Relaxed structures from a DFT study of CHOH adsorbed on Ru(10-15)

They can include metastable forms and reference structures, such as a clean host or a free molecule. Learned potentials proposed many of the starting structures, and made any amorphous part.

A slab (CH2ORu80), relaxed in rev-vdW-DF2 with the first 40 atoms held:
84
Lattice="12.5651 0 0 -1.1695 10.7792 0 0 0 22.5" pbc="T T F"
Ru 6.883 0.747 6
Ru 6.591 3.442 6
Ru 6.299 6.136 6
Ru 6.006 8.831 6
Ru 0.308 0.034 6.134
Ru 0.016 2.728 6.134
Ru -0.276 5.423 6.134
Ru -0.569 8.118 6.134
Ru 4.544 1.856 6.804
Ru 4.252 4.551 6.804
Ru 3.96 7.246 6.804
Ru 3.667 9.941 6.804
Ru 10.535 1.143 6.937
Ru 10.242 3.838 6.937
Ru 9.95 6.533 6.937
Ru 9.657 9.227 6.937
Ru 2.498 0.271 7.607
Ru 2.205 2.966 7.607
Ru 1.913 5.661 7.607
Ru 1.621 8.355 7.607
Ru 8.196 2.252 7.741
Ru 7.903 4.947 7.741
Ru 7.611 7.642 7.741
Ru 7.318 10.337 7.741
Ru 0.159 1.381 8.411
Ru -0.134 4.075 8.411
Ru -0.426 6.77 8.411
Ru -0.718 9.465 8.411
Ru 6.149 0.667 8.544
Ru 5.857 3.362 8.544
Ru 5.564 6.057 8.544
Ru 5.272 8.752 8.544
Ru 10.385 2.49 9.214
Ru 10.092 5.185 9.214
Ru 9.8 7.88 9.214
Ru 9.508 10.574 9.214
Ru 3.81 1.777 9.348
Ru 3.518 4.471 9.348
Ru 3.225 7.166 9.348
Ru 2.933 9.861 9.348
Ru 8.347 0.906 10.009
Ru 8.056 3.598 10.008
Ru 7.769 6.296 10.017
Ru 7.47 8.994 10.008
Ru 1.768 0.191 10.112
Ru 1.474 2.883 10.11
Ru 1.181 5.581 10.113
Ru 0.887 8.278 10.11
Ru 6.001 2.019 10.792
Ru 5.708 4.724 10.798
Ru 5.42 7.392 10.797
Ru 5.125 10.095 10.792
Ru 11.967 1.298 10.936
Ru 11.68 3.992 10.933
Ru 11.383 6.688 10.934
Ru 11.093 9.387 10.934
Ru 3.627 3.126 11.645
Ru 3.347 5.817 11.62
Ru 3.043 8.503 11.646
Ru 3.926 0.426 11.651
Ru 9.63 2.407 11.739
Ru 9.329 5.102 11.748
Ru 9.038 7.799 11.747
Ru 8.752 10.493 11.74
Ru 1.579 1.531 12.322
Ru 1.287 4.229 12.321
Ru 0.991 6.922 12.321
Ru 0.701 9.621 12.323
Ru 7.549 0.82 12.465
Ru 7.254 3.523 12.475
Ru 7.013 6.214 12.462
Ru 6.672 8.897 12.476
Ru 11.892 2.658 13.078
Ru 11.593 5.347 13.079
Ru 11.303 8.042 13.077
Ru 11.016 10.739 13.081
Ru 5.319 1.95 13.224
Ru 4.443 10.016 13.224
Ru 5.03 4.553 13.293
Ru 4.719 7.413 13.293
H 2.704 5.741 14.634
C 4.625 5.958 14.73
O 3.395 5.811 15.338
H 5.403 6.041 15.511

A slab (CH2ORu80), relaxed in rev-vdW-DF2 with the first 40 atoms held:
84
Lattice="12.5651 0 0 -1.1695 10.7792 0 0 0 22.5" pbc="T T F"
Ru 6.883 0.747 6
Ru 6.591 3.442 6
Ru 6.299 6.136 6
Ru 6.006 8.831 6
Ru 0.308 0.034 6.134
Ru 0.016 2.728 6.134
Ru -0.276 5.423 6.134
Ru -0.569 8.118 6.134
Ru 4.544 1.856 6.804
Ru 4.252 4.551 6.804
Ru 3.96 7.246 6.804
Ru 3.667 9.941 6.804
Ru 10.535 1.143 6.937
Ru 10.242 3.838 6.937
Ru 9.95 6.533 6.937
Ru 9.657 9.227 6.937
Ru 2.498 0.271 7.607
Ru 2.205 2.966 7.607
Ru 1.913 5.661 7.607
Ru 1.621 8.355 7.607
Ru 8.196 2.252 7.741
Ru 7.903 4.947 7.741
Ru 7.611 7.642 7.741
Ru 7.318 10.337 7.741
Ru 0.159 1.381 8.411
Ru -0.134 4.075 8.411
Ru -0.426 6.77 8.411
Ru -0.718 9.465 8.411
Ru 6.149 0.667 8.544
Ru 5.857 3.362 8.544
Ru 5.564 6.057 8.544
Ru 5.272 8.752 8.544
Ru 10.385 2.49 9.214
Ru 10.092 5.185 9.214
Ru 9.8 7.88 9.214
Ru 9.508 10.574 9.214
Ru 3.81 1.777 9.348
Ru 3.518 4.471 9.348
Ru 3.225 7.166 9.348
Ru 2.933 9.861 9.348
Ru 8.351 0.907 10.011
Ru 8.055 3.598 10.008
Ru 7.764 6.296 10.01
Ru 7.47 8.994 10.008
Ru 1.768 0.188 10.116
Ru 1.475 2.89 10.116
Ru 1.183 5.575 10.112
Ru 0.889 8.282 10.112
Ru 5.999 2.014 10.797
Ru 5.709 4.709 10.793
Ru 5.414 7.406 10.793
Ru 5.127 10.1 10.794
Ru 11.971 1.299 10.938
Ru 11.665 3.99 10.943
Ru 11.387 6.689 10.947
Ru 11.08 9.384 10.942
Ru 3.931 0.427 11.643
Ru 3.638 3.121 11.643
Ru 3.344 5.815 11.643
Ru 3.051 8.512 11.646
Ru 9.635 2.413 11.744
Ru 9.343 5.102 11.722
Ru 9.05 7.8 11.721
Ru 8.759 10.489 11.745
Ru 1.581 1.534 12.32
Ru 1.289 4.221 12.337
Ru 1.009 6.925 12.306
Ru 0.703 9.625 12.337
Ru 7.548 0.82 12.473
Ru 7.259 3.518 12.469
Ru 6.955 6.21 12.472
Ru 6.675 8.903 12.468
Ru 11.898 2.643 13.089
Ru 11.64 5.405 13.142
Ru 11.357 7.996 13.143
Ru 11.018 10.749 13.088
Ru 5.326 1.941 13.232
Ru 5.032 4.635 13.229
Ru 4.741 7.333 13.229
Ru 4.446 10.026 13.23
H 8.93 6.415 14.325
C 10.811 6.623 14.649
O 9.544 6.485 15.104
H 11.477 6.697 15.532

A slab (CH2ORu80), relaxed in rev-vdW-DF2 with the first 40 atoms held:
84
Lattice="12.5651 0 0 -1.1695 10.7792 0 0 0 22.5" pbc="T T F"
Ru 6.883 0.747 6
Ru 6.591 3.442 6
Ru 6.299 6.136 6
Ru 6.006 8.831 6
Ru 0.308 0.034 6.134
Ru 0.016 2.728 6.134
Ru -0.276 5.423 6.134
Ru -0.569 8.118 6.134
Ru 4.544 1.856 6.804
Ru 4.252 4.551 6.804
Ru 3.96 7.246 6.804
Ru 3.667 9.941 6.804
Ru 10.535 1.143 6.937
Ru 10.242 3.838 6.937
Ru 9.95 6.533 6.937
Ru 9.657 9.227 6.937
Ru 2.498 0.271 7.607
Ru 2.205 2.966 7.607
Ru 1.913 5.661 7.607
Ru 1.621 8.355 7.607
Ru 8.196 2.252 7.741
Ru 7.903 4.947 7.741
Ru 7.611 7.642 7.741
Ru 7.318 10.337 7.741
Ru 0.159 1.381 8.411
Ru -0.134 4.075 8.411
Ru -0.426 6.77 8.411
Ru -0.718 9.465 8.411
Ru 6.149 0.667 8.544
Ru 5.857 3.362 8.544
Ru 5.564 6.057 8.544
Ru 5.272 8.752 8.544
Ru 10.385 2.49 9.214
Ru 10.092 5.185 9.214
Ru 9.8 7.88 9.214
Ru 9.508 10.574 9.214
Ru 3.81 1.777 9.348
Ru 3.518 4.471 9.348
Ru 3.225 7.166 9.348
Ru 2.933 9.861 9.348
Ru 8.348 0.903 10.008
Ru 8.062 3.602 10.017
Ru 7.762 6.299 10.008
Ru 7.47 8.99 10.009
Ru 1.766 0.189 10.11
Ru 1.474 2.886 10.113
Ru 1.18 5.583 10.11
Ru 0.891 8.276 10.112
Ru 6.001 2.029 10.798
Ru 5.712 4.697 10.797
Ru 5.417 7.401 10.792
Ru 5.124 10.104 10.792
Ru 11.972 1.297 10.933
Ru 11.676 3.993 10.934
Ru 11.385 6.692 10.934
Ru 11.09 9.383 10.936
Ru 3.919 0.431 11.645
Ru 3.64 3.122 11.619
Ru 3.335 5.808 11.646
Ru 9.621 2.407 11.748
Ru 9.33 5.104 11.747
Ru 9.044 7.798 11.74
Ru 3.049 8.511 11.651
Ru 8.753 10.492 11.739
Ru 1.579 1.534 12.321
Ru 1.283 4.227 12.321
Ru 0.993 6.926 12.323
Ru 0.702 9.615 12.322
Ru 7.546 0.828 12.475
Ru 7.305 3.519 12.462
Ru 6.964 6.202 12.475
Ru 6.671 8.904 12.465
Ru 11.885 2.652 13.079
Ru 11.595 5.347 13.077
Ru 11.308 8.044 13.081
Ru 11.015 10.742 13.078
Ru 4.735 7.321 13.224
Ru 4.442 10.034 13.224
Ru 5.321 1.858 13.293
Ru 5.011 4.718 13.293
H 2.992 3.048 14.628
C 4.912 3.262 14.729
O 3.68 3.119 15.334
H 5.689 3.345 15.512

A slab (CH2ORu80), relaxed in rev-vdW-DF2 with the first 40 atoms held:
84
Lattice="12.5651 0 0 -1.1695 10.7792 0 0 0 22.5" pbc="T T F"
Ru 6.883 0.747 6
Ru 6.591 3.442 6
Ru 6.299 6.136 6
Ru 6.006 8.831 6
Ru 0.308 0.034 6.134
Ru 0.016 2.728 6.134
Ru -0.276 5.423 6.134
Ru -0.569 8.118 6.134
Ru 4.544 1.856 6.804
Ru 4.252 4.551 6.804
Ru 3.96 7.246 6.804
Ru 3.667 9.941 6.804
Ru 10.535 1.143 6.937
Ru 10.242 3.838 6.937
Ru 9.95 6.533 6.937
Ru 9.657 9.227 6.937
Ru 2.498 0.271 7.607
Ru 2.205 2.966 7.607
Ru 1.913 5.661 7.607
Ru 1.621 8.355 7.607
Ru 8.196 2.252 7.741
Ru 7.903 4.947 7.741
Ru 7.611 7.642 7.741
Ru 7.318 10.337 7.741
Ru 0.159 1.381 8.411
Ru -0.134 4.075 8.411
Ru -0.426 6.77 8.411
Ru -0.718 9.465 8.411
Ru 6.149 0.667 8.544
Ru 5.857 3.362 8.544
Ru 5.564 6.057 8.544
Ru 5.272 8.752 8.544
Ru 10.385 2.49 9.214
Ru 10.092 5.185 9.214
Ru 9.8 7.88 9.214
Ru 9.508 10.574 9.214
Ru 3.81 1.777 9.348
Ru 3.518 4.471 9.348
Ru 3.225 7.166 9.348
Ru 2.933 9.861 9.348
Ru 8.348 0.908 10.007
Ru 8.056 3.601 10.01
Ru 7.763 6.293 10.008
Ru 7.47 8.991 10.01
Ru 1.766 0.193 10.11
Ru 1.475 2.886 10.11
Ru 1.181 5.579 10.11
Ru 0.89 8.276 10.114
Ru 6.003 2.01 10.793
Ru 5.71 4.715 10.793
Ru 5.413 7.414 10.801
Ru 5.123 10.09 10.8
Ru 11.97 1.301 10.934
Ru 11.674 3.994 10.935
Ru 11.387 6.687 10.934
Ru 11.09 9.383 10.935
Ru 3.634 3.121 11.65
Ru 3.057 8.512 11.619
Ru 3.92 0.42 11.654
Ru 9.628 2.408 11.741
Ru 9.337 5.103 11.74
Ru 3.335 5.82 11.652
Ru 9.038 7.8 11.743
Ru 8.746 10.49 11.745
Ru 1.579 1.535 12.322
Ru 1.287 4.227 12.321
Ru 0.997 6.924 12.318
Ru 0.701 9.617 12.318
Ru 7.548 0.812 12.477
Ru 7.257 3.515 12.466
Ru 6.961 6.218 12.477
Ru 6.716 8.908 12.461
Ru 11.894 2.655 13.08
Ru 11.599 5.35 13.079
Ru 11.303 8.041 13.078
Ru 11.009 10.739 13.078
Ru 5.322 1.932 13.227
Ru 5.029 4.645 13.227
Ru 4.743 7.25 13.301
Ru 4.433 10.106 13.3
C 4.381 8.657 14.749
H 3.353 8.542 15.151
H 6.16 8.852 15.465
O 5.251 8.75 15.816

A slab (CH2ORu80), relaxed in rev-vdW-DF2 with the first 40 atoms held:
84
Lattice="12.5651 0 0 -1.1695 10.7792 0 0 0 22.5" pbc="T T F"
Ru 6.883 0.747 6
Ru 6.591 3.442 6
Ru 6.299 6.136 6
Ru 6.006 8.831 6
Ru 0.308 0.034 6.134
Ru 0.016 2.728 6.134
Ru -0.276 5.423 6.134
Ru -0.569 8.118 6.134
Ru 4.544 1.856 6.804
Ru 4.252 4.551 6.804
Ru 3.96 7.246 6.804
Ru 3.667 9.941 6.804
Ru 10.535 1.143 6.937
Ru 10.242 3.838 6.937
Ru 9.95 6.533 6.937
Ru 9.657 9.227 6.937
Ru 2.498 0.271 7.607
Ru 2.205 2.966 7.607
Ru 1.913 5.661 7.607
Ru 1.621 8.355 7.607
Ru 8.196 2.252 7.741
Ru 7.903 4.947 7.741
Ru 7.611 7.642 7.741
Ru 7.318 10.337 7.741
Ru 0.159 1.381 8.411
Ru -0.134 4.075 8.411
Ru -0.426 6.77 8.411
Ru -0.718 9.465 8.411
Ru 6.149 0.667 8.544
Ru 5.857 3.362 8.544
Ru 5.564 6.057 8.544
Ru 5.272 8.752 8.544
Ru 10.385 2.49 9.214
Ru 10.092 5.185 9.214
Ru 9.8 7.88 9.214
Ru 9.508 10.574 9.214
Ru 3.81 1.777 9.348
Ru 3.518 4.471 9.348
Ru 3.225 7.166 9.348
Ru 2.933 9.861 9.348
Ru 8.345 0.907 10.006
Ru 8.055 3.601 10.009
Ru 7.763 6.296 10.009
Ru 7.471 8.988 10.009
Ru 1.767 0.185 10.119
Ru 1.473 2.884 10.119
Ru 1.184 5.576 10.117
Ru 0.891 8.274 10.12
Ru 6.003 2.015 10.797
Ru 5.711 4.709 10.795
Ru 5.418 7.404 10.794
Ru 5.125 10.098 10.796
Ru 11.965 1.303 10.939
Ru 11.66 4.012 10.903
Ru 11.38 6.69 10.936
Ru 11.099 9.389 10.94
Ru 3.93 0.422 11.644
Ru 3.632 3.121 11.648
Ru 3.339 5.813 11.642
Ru 3.046 8.508 11.647
Ru 9.636 2.409 11.728
Ru 9.343 5.099 11.736
Ru 9.045 7.799 11.739
Ru 8.741 10.487 11.719
Ru 1.615 1.54 12.318
Ru 1.272 4.215 12.325
Ru 0.982 6.912 12.325
Ru 0.719 9.604 12.324
Ru 7.548 0.817 12.472
Ru 7.257 3.517 12.471
Ru 6.963 6.209 12.472
Ru 6.673 8.903 12.469
Ru 11.586 5.333 13.086
Ru 11.291 8.039 13.085
Ru 5.32 1.942 13.229
Ru 11.927 2.62 13.156
Ru 5.027 4.636 13.229
Ru 4.733 7.328 13.228
Ru 4.445 10.025 13.23
Ru 11.019 10.721 13.151
C -0.076 1.374 14.607
H 11.829 0.407 14.908
H 1.049 2.493 15.649
O 0.696 1.581 15.697
